Relaxed structures: I41/amd Sn(110) on Cmce Ga(111)

2 cells of Sn(110) on 1 of Ga(111), with [1-11] along [1-10]; the film is strained by −0.6% and −0.8% in the plane and +0.6% along its normal. The learned potential PET-MAD placed the film on the substrate, for up to three pairs of terminations. DFT then relaxed up to 6 Å on each side of the interface, with the rest of the substrate held and the rest of the film rigid, and the same atoms of each slab alone.

The interface (Ga16Sn12), relaxed in r2SCAN+rVV10:
28
Lattice="4.3917 0 0 -2.1222 5.9058 0 0 0 35.84" pbc="T T F"
Ga -0.005 4.574 6.89
Ga 3.421 2.124 7.108
Ga 1.191 0.963 7.257
Ga 2.141 4.241 8.014
Ga 2.302 2.044 9.577
Ga -0.935 5.59 9.844
Ga 1.102 4.309 10.452
Ga 0.005 1.872 10.891
Ga 2.392 5.505 12.444
Ga 1.248 3.127 12.927
Ga 3.294 1.793 13.318
Ga 0.057 5.322 13.836
Ga 0.132 3.019 15.326
Ga 3.409 0.649 15.939
Ga -0.997 5.247 16.365
Ga 2.174 2.911 16.782
Sn 0.768 4.9 18.581
Sn -0.491 1.951 18.778
Sn 1.591 0.953 20.729
Sn 2.757 3.984 20.762
Sn 3.733 0.655 22.782
Sn 0.527 3.604 22.766
Sn 2.201 2.236 24.876
Sn -1.056 5.189 24.876
Sn 0.002 2.223 27.02
Sn 1.137 5.176 27.02
Sn 1.644 0.763 29.025
Sn 2.779 3.716 29.025

The slab of Cmce Ga(111) alone (Ga16), relaxed in r2SCAN+rVV10:
16
Lattice="4.3917 0 0 -2.1222 5.9058 0 0 0 23.04" pbc="T T F"
Ga -0.005 4.574 6.746
Ga 3.421 2.124 6.964
Ga 1.191 0.963 7.113
Ga 2.141 4.241 7.871
Ga 2.302 2.044 9.433
Ga -0.935 5.59 9.7
Ga 1.102 4.309 10.308
Ga 0.005 1.872 10.747
Ga -1.974 5.542 12.287
Ga 1.294 3.129 12.753
Ga 3.325 1.829 13.286
Ga 0.101 5.37 13.638
Ga 0.229 3.149 15.193
Ga 3.35 0.587 15.957
Ga -1.012 5.327 16.072
Ga 2.379 2.875 16.287

The strained slab of I41/amd Sn(110) alone (Sn12), relaxed in r2SCAN+rVV10:
12
Lattice="4.3917 0 0 -2.1222 5.9058 0 0 0 24" pbc="T T F"
Sn 0.69 2.821 6.812
Sn 1.827 5.773 6.811
Sn 1.908 0.786 8.752
Sn 3.041 3.739 8.754
Sn -0.178 1.192 10.917
Sn 0.956 4.146 10.918
Sn 2.335 2.338 13.007
Sn -0.922 5.291 13.007
Sn 0.136 2.325 15.152
Sn 1.271 5.278 15.152
Sn 1.778 0.866 17.156
Sn 2.913 3.818 17.156
